Relaxed surfaces of SrGeAl3 (P4/mmm)

Miller indices refer to the conventional cell with roughly a = 4.3 Å, c = 11.8 Å. A slab's termination, or an adsorbate's site, needn't be the most stable one. Unless it was free, the lattice is the bulk crystal's, which may come from another functional.

A (001) slab with Sr beyond the crystal's formula (Al6Ge2Sr3), relaxed in r2SCAN:
11
Lattice="4.361 0 0 0 4.361 0 0 0 26.8838" pbc="T T F"
Sr 0 0 8.132
Ge 2.18 2.18 9.047
Al 2.18 0 10.641
Al 0 2.18 10.641
Al 0 0 12.09
Sr 2.18 2.18 13.442
Al 0 0 14.794
Al 2.18 0 16.243
Al 0 2.18 16.243
Ge 2.18 2.18 17.836
Sr 0 0 18.751
